Relaxed point defects in ZnBeTe2 (I-42d)

Each is one defect in a periodic cell, named by the atoms that it adds and removes. Nearby atoms may have rearranged, and its site needn't be the most stable one. Unless it was free, the lattice is the bulk crystal's, which may come from another functional.

One Zn vacancy (Be16Te32Zn15), relaxed in r2SCAN:
63
Lattice="-11.7973 0 0 0 -11.7973 0 17.696 17.696 11.6892" pbc="T T T"
Be -8.875 -8.885 0.018
Zn -5.899 -5.899 0
Zn 0 -5.899 0.005
Be -2.923 -2.912 0.018
Te -1.579 -1.404 1.371
Te 1.579 1.404 1.371
Te -7.53 -7.379 1.463
Te -1.62 -7.381 1.469
Te -4.267 -4.418 1.463
Te 1.62 -4.416 1.469
Te -7.53 -1.472 1.459
Te -4.267 1.472 1.459
Be -2.941 -5.898 2.919
Be 2.941 -5.9 2.919
Zn -5.901 -2.942 2.917
Zn -0.056 -2.894 2.861
Be -2.914 -0.038 2.88
Be 2.914 0.038 2.88
Zn -5.896 2.942 2.917
Zn 0.056 2.894 2.861
Te -1.47 -4.565 4.378
Te 4.422 -4.577 4.383
Te -4.417 -1.325 4.382
Te 1.468 -1.319 4.366
Te -1.468 1.319 4.366
Te 4.417 1.325 4.382
Te -4.422 4.577 4.383
Te 1.47 4.565 4.378
Zn 2.938 -2.941 5.838
Be 0 0 5.834
Be 5.899 0 5.845
Zn -2.938 2.941 5.838
Be 0 5.899 5.845
Zn 2.958 2.96 5.851
Be 5.899 5.899 5.855
Zn 8.839 8.837 5.851
Te 1.322 1.477 7.306
Te 7.223 1.482 7.307
Te 4.58 4.431 7.323
Te 10.464 4.429 7.311
Te 1.334 7.369 7.311
Te 7.218 7.366 7.323
Te 4.574 10.316 7.307
Te 10.476 10.321 7.306
Be 5.937 2.984 8.81
Be 11.796 2.958 8.77
Zn 8.793 5.843 8.829
Zn 3.005 5.954 8.829
Be 5.861 8.813 8.81
Be 11.798 8.84 8.77
Zn 2.957 11.8 8.772
Zn 8.84 11.795 8.772
Te 13.28 4.279 10.221
Te 10.315 7.519 10.221
Te 7.371 10.166 10.231
Te 13.278 10.166 10.226
Te 4.427 13.429 10.231
Te 10.317 13.429 10.226
Te 7.303 4.32 10.319
Te 4.495 7.478 10.319
Zn 11.797 5.899 11.685
Be 14.784 8.821 11.671
Be 8.811 14.773 11.671
